Relaxed structures: F-43m VFeSb(110) on Pca21 HfO2(110)

3 cells of VFeSb(110) on 2 of HfO2(110), with [1-1-2] along [1-10]; the film is strained by +3.0% and +1.4% in the plane and −2.1% along its normal. The learned potential PET-MAD placed the film on the substrate, for up to three pairs of terminations. DFT then relaxed up to 6 Å on each side of the interface, with the rest of the substrate held and the rest of the film rigid, and the same atoms of each slab alone.

The interface (33 Fe, 40 Hf, 80 O, 33 Sb and 33 V atoms), relaxed in r2SCAN+rVV10:
219
Lattice="0 7.2403 0 -10.0742 0 0 0 0 53.76" pbc="T T F"
O -6.673 0.472 7.439
O -1.636 0.472 7.439
O -8.86 3.314 7.407
O -3.823 3.314 7.407
O -6.254 3.242 7.583
O -1.217 3.242 7.583
Hf -5.096 1.577 7.884
Hf -0.059 1.577 7.884
Hf -10.042 4.904 7.851
Hf -5.005 4.904 7.851
O -9.226 6.813 7.93
O -4.189 6.813 7.93
O -6.809 5.319 8.742
O -1.772 5.319 8.742
Hf -7.547 3.36 9.161
Hf -2.51 3.36 9.161
Hf -7.533 7.155 9.183
Hf -2.496 7.155 9.183
O -8.802 1.675 9.509
O -3.765 1.675 9.509
O -6.259 1.631 9.618
O -1.222 1.631 9.618
O -9.323 4.509 9.611
O -4.286 4.509 9.611
O -6.851 3.944 11.031
O -1.814 3.944 11.031
O -8.816 6.786 10.984
O -3.778 6.786 10.984
O -6.296 6.698 11.125
O -1.259 6.698 11.125
Hf -10.053 1.244 11.297
Hf -5.016 1.244 11.297
Hf -5.059 5.037 11.444
Hf -0.022 5.037 11.444
O -9.371 3.073 11.893
O -4.334 3.073 11.893
O -6.862 1.577 12.337
O -1.824 1.577 12.337
Hf -7.553 6.875 12.843
Hf -2.515 6.875 12.843
Hf -7.553 3.377 12.971
Hf -2.515 3.377 12.971
O -8.813 5.201 13.117
O -3.776 5.201 13.117
O -9.38 0.687 13.192
O -4.343 0.687 13.192
O -6.295 5.086 13.227
O -1.258 5.086 13.227
O -8.813 3.036 14.632
O -3.776 3.036 14.632
O -6.862 0.195 14.668
O -1.824 0.195 14.668
O -6.295 2.921 14.742
O -1.258 2.921 14.742
Hf -10.071 4.745 14.888
Hf -5.034 4.745 14.888
Hf -10.071 1.247 15.016
Hf -5.034 1.247 15.016
O -9.38 6.545 15.522
O -4.343 6.545 15.522
O -6.862 5.05 15.954
O -1.824 5.05 15.954
Hf -7.553 3.107 16.46
Hf -2.515 3.107 16.46
Hf -7.553 6.85 16.588
Hf -2.515 6.85 16.588
O -8.813 1.434 16.734
O -3.776 1.434 16.734
O -6.295 1.319 16.844
O -1.258 1.319 16.844
O -9.38 4.16 16.809
O -4.343 4.16 16.809
O -8.813 6.509 18.249
O -3.776 6.509 18.249
O -6.862 3.668 18.285
O -1.824 3.668 18.285
O -6.295 6.394 18.36
O -1.258 6.394 18.36
Hf -10.071 0.978 18.505
Hf -5.034 0.978 18.505
Hf -10.071 4.721 18.633
Hf -5.034 4.721 18.633
O -9.376 2.767 19.128
O -4.356 2.781 19.19
O -6.857 1.266 19.555
O -1.818 1.302 19.566
Hf -7.576 6.58 20.054
Hf -2.502 6.603 20.09
Hf -7.57 3.04 20.212
Hf -2.529 3.1 20.236
O -8.8 4.897 20.309
O -3.794 4.941 20.346
O -9.345 0.4 20.428
O -6.312 4.758 20.431
O -4.257 0.49 20.509
O -1.245 4.775 20.451
O -6.67 7.011 21.848
O -1.289 2.598 21.914
O -8.805 2.768 21.862
O -1.801 7.083 21.908
O -6.247 2.575 21.971
Hf -10.063 4.401 22.112
Hf -5.169 4.529 22.062
O -3.765 3.003 22.198
Hf -0.012 0.967 22.28
Hf -4.982 0.976 22.371
O -9.337 6.161 22.708
O -4.325 6.165 22.883
O -1.673 4.75 23.142
O -6.834 4.679 23.256
Hf -7.584 6.585 23.642
O -8.692 1.036 23.721
Hf -7.576 2.738 23.814
Hf -2.376 2.859 23.795
Hf -2.522 6.53 23.802
O -1.21 1.134 24.006
O -3.678 1.165 23.956
O -6.269 0.928 24.15
O -9.515 3.527 24.2
O -3.174 4.604 24.96
Fe -3.748 0.899 26.083
V -6.138 0.968 26.099
V -9.366 3.58 26.076
Sb -1.184 0.653 26.343
Fe -7.038 3.268 26.326
Sb -4.615 3.222 26.413
Sb -7.703 5.743 26.36
V -2.704 5.575 26.459
Fe -0.195 5.628 26.475
Sb -7.897 2.014 28.236
V -2.786 2.035 28.22
Fe -0.343 2.007 28.193
Sb -4.481 6.915 28.185
Sb -1.075 4.36 28.348
Fe -3.599 4.5 28.264
V -9.489 6.822 28.275
V -6.146 4.519 28.351
Fe -6.95 6.927 28.358
V -6.157 0.836 30.232
Fe -3.595 0.871 30.214
Fe -6.998 3.295 30.241
Sb -1.099 0.827 30.252
V -9.491 3.227 30.278
Sb -4.472 3.229 30.266
Sb -7.841 5.658 30.294
V -2.785 5.692 30.253
Fe -0.26 5.694 30.283
Sb -7.825 2.04 32.243
V -2.783 2.044 32.244
Fe -0.255 2.092 32.242
V -6.141 4.457 32.244
Fe -3.613 4.505 32.242
Sb -1.109 4.453 32.243
V -9.499 6.871 32.244
Fe -6.971 6.919 32.242
Sb -4.467 6.867 32.243
V -6.141 0.837 34.23
Sb -1.109 0.833 34.228
Fe -3.613 0.885 34.228
Sb -4.467 3.247 34.228
V -9.499 3.251 34.23
Fe -6.971 3.299 34.228
Sb -7.825 5.66 34.228
V -2.783 5.664 34.23
Fe -0.255 5.712 34.228
Sb -7.825 2.04 36.213
V -2.783 2.044 36.215
Fe -0.255 2.092 36.213
V -6.141 4.457 36.215
Fe -3.613 4.505 36.213
Sb -1.109 4.453 36.213
V -9.499 6.871 36.215
Fe -6.971 6.919 36.213
Sb -4.467 6.867 36.213
V -6.141 0.837 38.2
Sb -1.109 0.833 38.199
Fe -3.613 0.885 38.199
Sb -4.467 3.247 38.199
V -9.499 3.251 38.2
Fe -6.971 3.299 38.199
Sb -7.825 5.66 38.199
V -2.783 5.664 38.2
Fe -0.255 5.712 38.199
Sb -7.825 2.04 40.184
V -2.783 2.044 40.186
Fe -0.255 2.092 40.184
V -6.141 4.457 40.186
Fe -3.613 4.505 40.184
Sb -1.109 4.453 40.184
V -9.499 6.871 40.186
Fe -6.971 6.919 40.184
Sb -4.467 6.867 40.184
V -6.116 0.87 42.121
Fe -3.598 0.911 42.102
V -9.474 3.284 42.121
Fe -6.956 3.324 42.102
V -2.758 5.697 42.121
Fe -0.24 5.737 42.102
Sb -1.086 0.869 42.215
Sb -4.444 3.282 42.215
Sb -7.802 5.696 42.215
Sb -7.805 2.055 44.067
Sb -1.089 4.468 44.067
Sb -4.447 6.882 44.067
Fe -0.198 2.158 44.195
Fe -3.556 4.571 44.195
Fe -6.914 6.985 44.195
V -2.78 2.058 44.268
V -6.138 4.471 44.268
V -9.496 6.885 44.268
V -6.05 0.958 45.933
Fe -3.56 0.953 45.922
V -9.408 3.372 45.933
Fe -6.918 3.367 45.922
V -2.692 5.785 45.933
Fe -0.202 5.78 45.922
Sb -1.002 0.978 46.345
Sb -4.36 3.391 46.345
Sb -7.718 5.805 46.345

The strained slab of F-43m VFeSb(110) alone (33 Fe, 33 Sb and 33 V atoms), relaxed in r2SCAN+rVV10:
99
Lattice="0 7.2403 0 -10.0742 0 0 0 0 33.6" pbc="T T F"
Sb -1.026 0.93 6.636
Sb -4.384 3.344 6.636
Sb -7.742 5.757 6.636
V -6.121 0.854 7.079
Fe -3.589 0.899 7.087
V -9.478 3.267 7.079
Fe -6.948 3.312 7.087
V -2.762 5.681 7.079
Fe -0.232 5.726 7.087
V -2.852 1.949 8.755
Fe -0.24 2.094 8.787
V -6.21 4.363 8.755
Fe -3.599 4.508 8.787
V -9.569 6.776 8.755
Fe -6.957 6.921 8.787
Sb -7.864 1.97 8.944
Sb -1.147 4.383 8.943
Sb -4.506 6.797 8.943
Sb -1.12 0.81 10.805
Sb -4.478 3.223 10.805
Sb -7.836 5.637 10.805
V -6.151 0.82 10.883
Fe -3.641 0.835 10.887
V -9.51 3.233 10.883
Fe -6.999 3.249 10.887
V -2.794 5.647 10.883
Fe -0.283 5.662 10.887
Sb -7.855 1.991 12.832
V -2.813 1.994 12.834
Fe -0.285 2.043 12.832
V -6.171 4.408 12.834
Sb -1.139 4.404 12.832
Fe -3.643 4.456 12.832
V -9.529 6.821 12.834
Sb -4.497 6.817 12.832
Fe -7.001 6.87 12.832
V -6.171 0.788 14.819
Fe -3.643 0.836 14.817
Sb -1.139 0.784 14.817
V -9.529 3.201 14.819
Fe -7.001 3.249 14.817
Sb -4.497 3.197 14.817
Sb -7.855 5.611 14.817
V -2.813 5.615 14.819
Fe -0.285 5.663 14.817
Sb -7.855 1.991 16.803
V -2.813 1.994 16.804
Fe -0.285 2.043 16.802
V -6.171 4.408 16.804
Sb -1.139 4.404 16.803
Fe -3.643 4.456 16.802
V -9.529 6.821 16.804
Sb -4.497 6.817 16.803
Fe -7.001 6.87 16.802
V -6.171 0.788 18.79
Fe -3.643 0.836 18.788
Sb -1.139 0.784 18.788
V -9.529 3.201 18.79
Fe -7.001 3.249 18.788
Sb -4.497 3.197 18.788
Sb -7.855 5.611 18.788
V -2.813 5.615 18.79
Fe -0.285 5.663 18.788
Sb -7.855 1.991 20.773
V -2.813 1.994 20.775
Fe -0.285 2.043 20.773
V -6.171 4.408 20.775
Sb -1.139 4.404 20.773
Fe -3.643 4.456 20.773
V -9.529 6.821 20.775
Sb -4.497 6.817 20.773
Fe -7.001 6.87 20.773
V -6.146 0.821 22.71
Fe -3.628 0.861 22.691
V -9.504 3.234 22.71
Fe -6.986 3.275 22.691
V -2.788 5.648 22.71
Fe -0.27 5.688 22.691
Sb -1.116 0.819 22.804
Sb -4.474 3.233 22.804
Sb -7.832 5.646 22.804
Sb -7.835 2.006 24.656
Sb -1.119 4.419 24.656
Sb -4.477 6.832 24.656
Fe -0.228 2.108 24.784
Fe -3.586 4.522 24.784
Fe -6.944 6.935 24.784
V -2.81 2.009 24.857
V -6.168 4.422 24.857
V -9.526 6.835 24.857
V -6.08 0.909 26.522
Fe -3.59 0.904 26.511
V -9.438 3.322 26.522
Fe -6.948 3.317 26.511
V -2.722 5.736 26.522
Fe -0.232 5.731 26.511
Sb -1.032 0.928 26.934
Sb -4.39 3.342 26.934
Sb -7.748 5.755 26.934

The interface (33 Fe, 40 Hf, 80 O, 33 Sb and 33 V atoms), relaxed in r2SCAN+rVV10:
219
Lattice="0 7.2403 0 -10.0742 0 0 0 0 53.76" pbc="T T F"
O -7.279 5.448 7.073
O -2.242 5.448 7.073
Hf -7.733 3.586 7.839
Hf -2.696 3.586 7.839
O -8.729 1.646 7.96
O -6.272 1.599 7.957
O -3.692 1.646 7.96
O -1.235 1.599 7.957
Hf -7.48 7.216 8.007
Hf -2.443 7.216 8.007
O -9.501 4.338 8.119
O -4.464 4.338 8.119
O -6.934 4.017 9.545
O -1.897 4.017 9.545
O -8.838 6.777 9.46
O -3.801 6.777 9.46
Hf -10.068 1.331 9.583
Hf -5.031 1.331 9.583
O -6.289 6.713 9.614
O -1.252 6.713 9.614
Hf -10.07 5.002 9.9
Hf -5.033 5.002 9.9
O -9.409 3.06 10.421
O -4.372 3.06 10.421
O -6.886 1.602 10.776
O -1.849 1.602 10.776
Hf -7.582 6.926 11.358
Hf -2.545 6.926 11.358
Hf -7.568 3.368 11.489
Hf -2.531 3.368 11.489
O -8.808 5.207 11.613
O -3.771 5.207 11.613
O -9.385 0.696 11.666
O -4.348 0.696 11.666
O -6.296 5.075 11.714
O -1.259 5.075 11.714
O -8.813 3.036 13.127
O -3.776 3.036 13.127
O -6.862 0.195 13.163
O -1.824 0.195 13.163
O -6.295 2.921 13.238
O -1.258 2.921 13.238
Hf -10.071 4.745 13.383
Hf -5.034 4.745 13.383
Hf -10.071 1.247 13.511
Hf -5.034 1.247 13.511
O -9.38 6.545 14.017
O -4.343 6.545 14.017
O -6.862 5.05 14.45
O -1.824 5.05 14.45
Hf -7.553 3.107 14.956
Hf -2.515 3.107 14.956
Hf -7.553 6.85 15.083
Hf -2.515 6.85 15.083
O -8.813 1.434 15.229
O -3.776 1.434 15.229
O -6.295 1.319 15.339
O -1.258 1.319 15.339
O -9.38 4.16 15.304
O -4.343 4.16 15.304
O -8.813 6.509 16.744
O -3.776 6.509 16.744
O -6.862 3.668 16.78
O -1.824 3.668 16.78
O -6.295 6.394 16.855
O -1.258 6.394 16.855
Hf -10.071 0.978 17
Hf -5.034 0.978 17
Hf -10.071 4.721 17.128
Hf -5.034 4.721 17.128
O -9.38 2.778 17.634
O -4.343 2.778 17.634
O -6.862 1.283 18.067
O -1.824 1.283 18.067
Hf -7.553 6.581 18.573
Hf -2.515 6.581 18.573
Hf -7.553 3.083 18.7
Hf -2.515 3.083 18.7
O -8.813 4.907 18.846
O -3.776 4.907 18.846
O -9.38 0.393 18.921
O -4.343 0.393 18.921
O -6.295 4.792 18.956
O -1.258 4.792 18.956
O -3.782 2.728 20.326
O -8.789 2.733 20.358
O -1.242 2.673 20.438
O -6.881 7.096 20.436
O -1.778 7.147 20.384
O -6.32 2.628 20.566
Hf -10.03 4.445 20.575
Hf -5.028 4.409 20.615
Hf -5.09 0.885 20.75
Hf -10.042 0.995 20.745
O -4.288 6.195 21.162
O -9.35 6.282 21.235
O -1.632 4.782 21.836
O -6.653 4.797 22.036
Hf -2.547 2.795 22.199
Hf -7.518 2.799 22.336
Hf -2.512 6.633 22.279
O -3.806 1.087 22.445
O -8.804 1.191 22.514
O -1.249 1.168 22.541
O -4.412 3.67 22.506
O -9.223 3.954 22.471
Hf -7.673 6.527 22.477
O -6.288 0.865 22.723
O -3.925 6.034 23.78
Hf -0.441 4.576 23.919
O -1.389 6.413 23.938
O -2.051 3.456 23.959
O -8.97 6.271 24.002
Hf -5.287 4.441 24.139
Hf -0.053 0.688 24.235
O -6.863 3.157 24.216
Hf -4.907 0.41 24.262
O -6.356 6.112 24.527
O -9.711 2.831 24.765
O -3.313 1.282 25.14
Fe -6.907 3.269 26.341
Sb -7.743 0.813 26.589
V -9.559 2.854 26.552
V -6.127 5.79 26.558
Fe -3.734 5.764 26.583
V -2.683 0.685 26.657
Sb -4.435 3.381 26.672
Sb -1.083 5.57 26.672
Fe -0.227 0.769 26.857
Sb -7.84 4.386 28.442
Fe -3.672 2.033 28.566
V -6.144 2.067 28.559
V -2.786 4.468 28.631
V -9.482 6.787 28.622
Fe -6.967 6.779 28.595
Sb -4.489 6.901 28.631
Sb -1.176 2.046 28.701
Fe -0.271 4.351 28.674
Fe -6.975 3.202 30.512
V -6.186 5.619 30.548
Fe -0.266 0.748 30.623
Sb -7.828 0.823 30.577
V -2.791 0.792 30.617
V -9.492 3.235 30.566
Sb -4.476 3.244 30.596
Fe -3.607 5.608 30.571
Sb -1.108 5.644 30.608
V -6.147 2.015 32.569
Fe -3.62 1.966 32.567
Sb -1.115 2.018 32.567
Sb -7.831 4.432 32.567
V -2.789 4.428 32.569
Fe -0.262 4.38 32.567
V -9.505 6.841 32.569
Fe -6.978 6.793 32.567
Sb -4.473 6.845 32.567
Sb -7.831 0.812 34.553
V -2.789 0.808 34.554
Fe -0.262 0.759 34.552
V -9.505 3.221 34.554
Fe -6.978 3.173 34.552
Sb -4.473 3.225 34.553
V -6.147 5.635 34.554
Fe -3.62 5.586 34.552
Sb -1.115 5.638 34.553
V -6.147 2.015 36.539
Fe -3.62 1.966 36.538
Sb -1.115 2.018 36.538
Sb -7.831 4.432 36.538
V -2.789 4.428 36.539
Fe -0.262 4.38 36.538
V -9.505 6.841 36.539
Fe -6.978 6.793 36.538
Sb -4.473 6.845 36.538
Sb -7.831 0.812 38.523
V -2.789 0.808 38.525
Fe -0.262 0.759 38.523
V -9.505 3.221 38.525
Fe -6.978 3.173 38.523
Sb -4.473 3.225 38.523
V -6.147 5.635 38.525
Fe -3.62 5.586 38.523
Sb -1.115 5.638 38.523
V -6.147 2.015 40.51
Fe -3.62 1.966 40.508
Sb -1.115 2.018 40.508
Sb -7.831 4.432 40.508
V -2.789 4.428 40.51
Fe -0.262 4.38 40.508
V -9.505 6.841 40.51
Fe -6.978 6.793 40.508
Sb -4.473 6.845 40.508
Fe -0.246 0.734 42.426
V -2.764 0.775 42.445
Fe -6.963 3.148 42.426
V -9.48 3.188 42.445
V -6.122 5.601 42.445
Fe -3.605 5.561 42.426
Sb -7.808 0.776 42.539
Sb -4.45 3.19 42.539
Sb -1.092 5.603 42.539
Sb -1.095 2.003 44.391
Sb -7.811 4.417 44.391
Sb -4.453 6.83 44.391
Fe -3.562 1.9 44.52
Fe -0.204 4.314 44.52
Fe -6.92 6.727 44.52
V -6.145 2 44.592
V -2.787 4.414 44.592
V -9.503 6.827 44.592
Fe -0.208 0.692 46.246
Fe -6.924 3.105 46.246
Fe -3.566 5.519 46.246
V -2.698 0.686 46.257
V -9.414 3.1 46.257
V -6.056 5.513 46.257
Sb -7.725 0.667 46.67
Sb -4.367 3.081 46.67
Sb -1.009 5.494 46.67
